Relaxed structures from a DFT study of BuNH2 adsorbed on Si0.5Ge0.5(100)-(2×1), with one H on each dimer atom

They can include metastable forms and reference structures, such as a clean host or a free molecule. Learned potentials proposed many of the starting structures, and made any amorphous part.

A slab (C4Ge28H35NSi28), relaxed in r2SCAN+rVV10 with the first 32 atoms held:
96
Lattice="11.0667 0 0 0 11.0667 0 0 0 32" pbc="T T F"
H 3.598 0.842 5.015
H 9.121 0.841 5.006
H 4.704 1.916 5.021
H 10.257 1.954 5.036
H 0.807 3.582 5.037
H 6.372 3.599 5.017
H 1.93 4.685 5.029
H 7.483 4.721 5.046
H 9.133 6.326 5.044
H 3.584 6.371 5
H 4.724 7.489 5.036
H 10.237 7.505 5.044
H 0.831 9.102 5.049
H 6.342 9.119 5.042
H 1.928 10.234 5.017
H 7.467 10.225 5.018
Ge 2.767 0 5.959
Ge 8.3 0 5.959
Si 0 2.767 5.959
Ge 5.533 2.767 5.959
Ge 2.767 5.533 5.959
Si 8.3 5.533 5.959
Si 0 8.3 5.959
Si 5.533 8.3 5.959
Si 1.383 1.383 7.343
Ge 6.917 1.383 7.343
Si 4.15 4.15 7.343
Ge 9.683 4.15 7.343
Si 1.383 6.917 7.343
Si 6.917 6.917 7.343
Ge 4.15 9.683 7.343
Ge 9.683 9.683 7.343
Si 2.728 2.807 8.675
Si 0.052 5.513 8.703
Ge 5.533 5.531 8.721
Ge 2.753 8.276 8.742
Si 8.258 8.306 8.687
Si 5.55 11.049 8.716
Ge 11.061 0.046 8.759
Ge 8.33 2.74 8.788
Ge 4.122 1.387 9.99
Ge 9.665 6.902 9.98
Si 1.371 4.127 10.134
Si 6.93 4.16 10.064
Si 1.392 9.701 10.05
Si 9.713 1.398 10.23
Ge 4.163 6.916 10.221
Ge 6.907 9.67 10.17
Si 8.281 5.547 11.347
Si 2.763 11.057 11.347
Ge 5.54 2.771 11.384
Ge 11.052 8.325 11.361
Si 0.037 2.765 11.573
Ge 2.734 5.487 11.62
Si 5.537 8.306 11.634
Ge 8.338 11.062 11.644
Si 1.457 1.288 12.815
Ge 9.632 4.239 12.834
Si 6.988 6.837 12.835
Si 4.08 9.779 12.821
Ge 1.288 6.987 12.925
Si 9.78 9.607 12.914
Ge 6.833 1.437 12.963
Ge 4.226 4.072 12.968
Si 4.985 0.446 14.114
Si 6.074 5.08 14.117
Si 10.523 6.047 14.122
Ge 8.796 7.777 14.113
Ge 2.269 8.88 14.115
Si 0.511 10.592 14.067
Ge 3.253 2.165 14.153
Ge 7.791 3.337 14.165
H 5.744 5.533 15.502
H 10.857 5.645 15.522
H 8.365 8.136 15.545
H 0.17 11.005 15.463
H 5.306 11.022 15.482
H 2.78 2.486 15.581
H 8.272 3.042 15.592
H 2.673 8.544 15.561
H 7.184 0.912 16.504
N 5.51 2.897 16.773
H 4.62 3.368 16.891
H 6.227 3.581 16.991
H 8.746 10.072 17.18
H 4.838 1.037 17.415
C 6.981 1.103 17.564
C 5.616 1.757 17.689
H 7.752 1.809 17.898
H 6.354 10.161 17.978
C 8.493 10.259 18.227
C 7.104 10.871 18.346
H 9.253 10.93 18.633
H 5.439 2.03 18.74
H 8.565 9.31 18.761
H 6.865 11.05 19.401

A slab (C4Ge28H35NSi28), relaxed in r2SCAN+rVV10 with the first 32 atoms held:
96
Lattice="11.0667 0 0 0 11.0667 0 0 0 32" pbc="T T F"
H 3.598 0.842 5.015
H 9.121 0.841 5.006
H 4.704 1.916 5.021
H 10.257 1.954 5.036
H 0.807 3.582 5.037
H 6.372 3.599 5.017
H 1.93 4.685 5.029
H 7.483 4.721 5.046
H 9.133 6.326 5.044
H 3.584 6.371 5
H 4.724 7.489 5.036
H 10.237 7.505 5.044
H 0.831 9.102 5.049
H 6.342 9.119 5.042
H 1.928 10.234 5.017
H 7.467 10.225 5.018
Ge 2.767 0 5.959
Ge 8.3 0 5.959
Si 0 2.767 5.959
Ge 5.533 2.767 5.959
Ge 2.767 5.533 5.959
Si 8.3 5.533 5.959
Si 0 8.3 5.959
Si 5.533 8.3 5.959
Si 1.383 1.383 7.343
Ge 6.917 1.383 7.343
Si 4.15 4.15 7.343
Ge 9.683 4.15 7.343
Si 1.383 6.917 7.343
Si 6.917 6.917 7.343
Ge 4.15 9.683 7.343
Ge 9.683 9.683 7.343
Si 2.724 2.806 8.673
Si 0.049 5.515 8.704
Ge 5.534 5.534 8.719
Ge 2.751 8.28 8.743
Si 8.26 8.303 8.689
Si 5.553 11.046 8.716
Ge 11.065 0.043 8.76
Ge 8.334 2.736 8.787
Ge 4.118 1.382 9.982
Ge 9.671 6.908 9.992
Si 1.366 4.126 10.133
Si 6.934 4.161 10.054
Si 1.389 9.698 10.061
Si 9.712 1.389 10.232
Ge 4.165 6.922 10.218
Ge 6.916 9.671 10.172
Si 8.283 5.54 11.348
Ge 5.531 2.779 11.36
Ge 11.032 8.348 11.384
Si 2.769 11.054 11.351
Si 0.036 2.755 11.574
Ge 2.726 5.498 11.606
Si 5.545 8.309 11.634
Ge 8.347 11.054 11.659
Si 1.456 1.278 12.817
Ge 9.636 4.232 12.84
Si 6.994 6.837 12.831
Si 4.086 9.773 12.83
Ge 6.824 1.444 12.929
Ge 4.221 4.085 12.937
Ge 1.288 6.993 12.916
Si 9.776 9.623 12.976
Si 4.975 0.472 14.097
Ge 3.245 2.191 14.132
Ge 7.769 3.341 14.145
Si 6.058 5.088 14.102
Si 10.538 6.034 14.122
Ge 8.808 7.751 14.119
Ge 2.278 8.873 14.119
Si 0.529 10.592 14.097
H 7.625 10.293 15.434
H 5.307 0.066 15.498
H 5.72 5.502 15.497
H 10.874 5.633 15.521
H 0.266 11.018 15.498
H 2.825 2.526 15.573
H 8.172 3.016 15.598
H 8.361 8.043 15.559
H 2.693 8.522 15.559
H 7.947 0.796 15.665
N 8.371 10.941 15.664
H 9.447 9.704 16.948
H 6.403 9.402 16.962
C 8.889 10.646 17.001
H 9.617 0.356 17.248
C 6.884 9.369 17.947
H 7.465 8.44 17.97
H 7.258 0.418 18.125
C 7.834 10.551 18.103
H 5.145 8.476 18.899
C 5.807 9.335 19.021
H 5.192 10.238 18.984
H 8.339 10.476 19.074
H 6.249 9.278 20.018

A slab (C4Ge28H35NSi28), relaxed in r2SCAN+rVV10 with the first 32 atoms held:
96
Lattice="11.0667 0 0 0 11.0667 0 0 0 32" pbc="T T F"
H 3.598 0.842 5.015
H 9.121 0.841 5.006
H 4.704 1.916 5.021
H 10.257 1.954 5.036
H 0.807 3.582 5.037
H 6.372 3.599 5.017
H 1.93 4.685 5.029
H 7.483 4.721 5.046
H 9.133 6.326 5.044
H 3.584 6.371 5
H 4.724 7.489 5.036
H 10.237 7.505 5.044
H 0.831 9.102 5.049
H 6.342 9.119 5.042
H 1.928 10.234 5.017
H 7.467 10.225 5.018
Ge 2.767 0 5.959
Ge 8.3 0 5.959
Si 0 2.767 5.959
Ge 5.533 2.767 5.959
Ge 2.767 5.533 5.959
Si 8.3 5.533 5.959
Si 0 8.3 5.959
Si 5.533 8.3 5.959
Si 1.383 1.383 7.343
Ge 6.917 1.383 7.343
Si 4.15 4.15 7.343
Ge 9.683 4.15 7.343
Si 1.383 6.917 7.343
Si 6.917 6.917 7.343
Ge 4.15 9.683 7.343
Ge 9.683 9.683 7.343
Si 2.725 2.807 8.676
Si 0.051 5.512 8.704
Ge 5.533 5.532 8.721
Ge 2.753 8.277 8.741
Si 8.259 8.302 8.688
Si 5.549 11.047 8.714
Ge 11.065 0.046 8.759
Ge 8.333 2.741 8.786
Ge 4.12 1.386 9.986
Ge 9.668 6.9 9.986
Si 1.37 4.129 10.139
Si 6.934 4.163 10.06
Si 1.396 9.702 10.053
Si 9.719 1.403 10.228
Ge 4.156 6.912 10.22
Ge 6.906 9.666 10.166
Ge 5.536 2.778 11.368
Si 8.283 5.541 11.355
Ge 11.059 8.322 11.361
Si 2.768 11.058 11.353
Si 0.04 2.768 11.585
Ge 2.727 5.49 11.629
Si 5.533 8.299 11.63
Ge 8.344 11.062 11.625
Si 1.461 1.288 12.824
Si 6.986 6.839 12.833
Si 4.084 9.771 12.826
Ge 6.836 1.435 12.925
Ge 9.639 4.245 12.857
Ge 1.281 6.982 12.938
Si 9.778 9.61 12.897
Ge 4.223 4.07 12.96
Si 5.008 0.442 14.097
Ge 3.273 2.155 14.146
Si 6.079 5.071 14.106
Si 10.51 6.069 14.138
Ge 8.787 7.794 14.103
Ge 2.26 8.888 14.111
Si 0.501 10.595 14.063
Ge 7.787 3.317 14.158
H 5.359 0.023 15.487
H 5.752 5.489 15.504
H 10.797 5.708 15.548
H 8.358 8.17 15.53
H 0.16 10.992 15.46
H 2.872 2.451 15.596
H 8.189 2.98 15.605
H 2.917 6.318 15.624
H 2.663 8.57 15.566
H 3.46 4.832 15.963
N 2.622 5.404 15.952
H 0.738 3.439 16.107
H 10.49 1.622 17.245
C 0.553 3.479 17.185
H 10.728 4.101 17.318
C 2.105 5.518 17.321
H 1.217 6.158 17.292
H 1.149 1.427 17.549
C 0.29 2.08 17.723
H 2.613 3.495 17.817
C 1.733 4.151 17.878
H 2.821 5.999 18.003
H 0.105 2.101 18.8
H 1.511 4.256 18.945

A slab (C4Ge28H35NSi28), relaxed in r2SCAN+rVV10 with the first 32 atoms held:
96
Lattice="11.0667 0 0 0 11.0667 0 0 0 32" pbc="T T F"
H 3.598 0.842 5.015
H 9.121 0.841 5.006
H 4.704 1.916 5.021
H 10.257 1.954 5.036
H 0.807 3.582 5.037
H 6.372 3.599 5.017
H 1.93 4.685 5.029
H 7.483 4.721 5.046
H 9.133 6.326 5.044
H 3.584 6.371 5
H 4.724 7.489 5.036
H 10.237 7.505 5.044
H 0.831 9.102 5.049
H 6.342 9.119 5.042
H 1.928 10.234 5.017
H 7.467 10.225 5.018
Ge 2.767 0 5.959
Ge 8.3 0 5.959
Si 0 2.767 5.959
Ge 5.533 2.767 5.959
Ge 2.767 5.533 5.959
Si 8.3 5.533 5.959
Si 0 8.3 5.959
Si 5.533 8.3 5.959
Si 1.383 1.383 7.343
Ge 6.917 1.383 7.343
Si 4.15 4.15 7.343
Ge 9.683 4.15 7.343
Si 1.383 6.917 7.343
Si 6.917 6.917 7.343
Ge 4.15 9.683 7.343
Ge 9.683 9.683 7.343
Si 2.726 2.806 8.675
Si 0.052 5.513 8.704
Ge 5.533 5.533 8.721
Ge 2.754 8.275 8.741
Si 8.258 8.303 8.688
Si 5.549 11.048 8.715
Ge 11.064 0.046 8.759
Ge 8.331 2.742 8.786
Ge 4.122 1.389 9.988
Ge 9.664 6.899 9.985
Si 1.374 4.131 10.138
Si 6.929 4.16 10.062
Si 1.395 9.7 10.051
Si 9.715 1.4 10.226
Ge 4.159 6.912 10.223
Ge 6.904 9.665 10.169
Si 2.77 11.054 11.348
Ge 5.52 2.792 11.377
Si 8.277 5.542 11.354
Ge 11.049 8.328 11.359
Si 0.04 2.767 11.574
Ge 2.734 5.487 11.633
Si 5.535 8.298 11.637
Ge 8.337 11.064 11.63
Si 1.461 1.286 12.81
Ge 9.632 4.236 12.845
Si 6.983 6.831 12.842
Si 4.083 9.772 12.829
Ge 6.829 1.444 12.924
Ge 1.281 6.991 12.925
Si 9.776 9.616 12.904
Ge 4.224 4.088 12.993
Si 5.005 0.446 14.102
Ge 3.266 2.156 14.138
Si 6.076 5.077 14.136
Si 10.502 6.066 14.121
Ge 8.783 7.796 14.108
Ge 2.256 8.89 14.112
Si 0.503 10.602 14.063
Ge 7.784 3.323 14.158
H 2.063 4.743 15.422
H 5.351 0.03 15.493
H 5.789 5.495 15.536
H 10.817 5.678 15.529
H 8.367 8.159 15.543
H 0.164 11.016 15.458
H 2.82 2.44 15.582
H 8.209 2.972 15.595
H 2.651 8.563 15.566
N 2.786 5.4 15.696
H 2.347 6.315 15.689
H 0.775 3.839 16.883
H 3.8 4.153 17.019
C 3.24 5.095 17.054
H 3.956 5.87 17.34
C 1.191 3.814 17.897
H 1.765 2.883 17.966
C 2.133 4.995 18.103
H 1.556 5.929 18.098
H 10.456 2.936 18.741
H 10.504 4.698 18.81
C 0.044 3.793 18.898
H 2.588 4.919 19.098
H 0.419 3.746 19.923

A slab (C4Ge28H35NSi28), relaxed in r2SCAN+rVV10 with the first 32 atoms held:
96
Lattice="11.0667 0 0 0 11.0667 0 0 0 32" pbc="T T F"
H 3.598 0.842 5.015
H 9.121 0.841 5.006
H 4.704 1.916 5.021
H 10.257 1.954 5.036
H 0.807 3.582 5.037
H 6.372 3.599 5.017
H 1.93 4.685 5.029
H 7.483 4.721 5.046
H 9.133 6.326 5.044
H 3.584 6.371 5
H 4.724 7.489 5.036
H 10.237 7.505 5.044
H 0.831 9.102 5.049
H 6.342 9.119 5.042
H 1.928 10.234 5.017
H 7.467 10.225 5.018
Ge 2.767 0 5.959
Ge 8.3 0 5.959
Si 0 2.767 5.959
Ge 5.533 2.767 5.959
Ge 2.767 5.533 5.959
Si 8.3 5.533 5.959
Si 0 8.3 5.959
Si 5.533 8.3 5.959
Si 1.383 1.383 7.343
Ge 6.917 1.383 7.343
Si 4.15 4.15 7.343
Ge 9.683 4.15 7.343
Si 1.383 6.917 7.343
Si 6.917 6.917 7.343
Ge 4.15 9.683 7.343
Ge 9.683 9.683 7.343
Si 2.727 2.811 8.671
Si 0.048 5.517 8.704
Ge 5.537 5.529 8.726
Ge 2.759 8.271 8.744
Si 8.255 8.301 8.685
Si 5.544 11.05 8.714
Ge 11.062 0.047 8.757
Ge 8.331 2.742 8.789
Ge 4.123 1.4 9.987
Ge 9.651 6.894 9.989
Si 1.397 9.7 10.046
Si 1.376 4.136 10.127
Si 6.934 4.162 10.072
Si 9.716 1.397 10.227
Ge 4.167 6.911 10.233
Ge 6.897 9.659 10.159
Ge 11.047 8.326 11.348
Si 2.767 11.064 11.338
Ge 5.552 2.765 11.387
Si 8.287 5.529 11.378
Si 0.046 2.78 11.558
Ge 2.745 5.474 11.637
Ge 8.323 11.049 11.612
Si 5.547 8.295 11.652
Si 1.458 1.305 12.791
Si 4.075 9.785 12.822
Ge 6.86 1.427 12.941
Ge 9.639 4.207 12.855
Si 6.998 6.817 12.875
Ge 1.274 6.992 12.921
Si 9.76 9.608 12.883
Ge 4.256 4.053 12.989
Si 0.453 10.646 14.026
Si 5.008 0.447 14.099
Ge 3.255 2.151 14.144
Ge 7.735 3.365 14.119
Si 10.522 6.038 14.126
Ge 8.811 7.786 14.12
Ge 2.195 8.954 14.081
H 3.889 6.921 14.187
Si 5.968 5.19 14.264
N 4.476 6.617 14.963
H 4.967 7.449 15.282
H 0.128 11.041 15.429
H 5.337 0.009 15.492
H 8.211 2.955 15.535
H 10.875 5.662 15.529
H 2.814 2.472 15.584
H 8.398 8.168 15.554
H 2.55 8.678 15.554
H 6.168 5.114 15.743
H 2.584 6.127 15.752
C 3.632 6.068 16.058
H 3.881 5.007 16.169
H 5.979 7.079 17.235
H 3.562 7.842 17.263
C 3.837 6.788 17.381
C 5.248 6.688 17.951
H 5.507 5.634 18.092
H 3.128 6.367 18.102
H 5.158 8.503 19.134
C 5.383 7.443 19.267
H 6.394 7.364 19.669
H 4.693 7.049 20.016
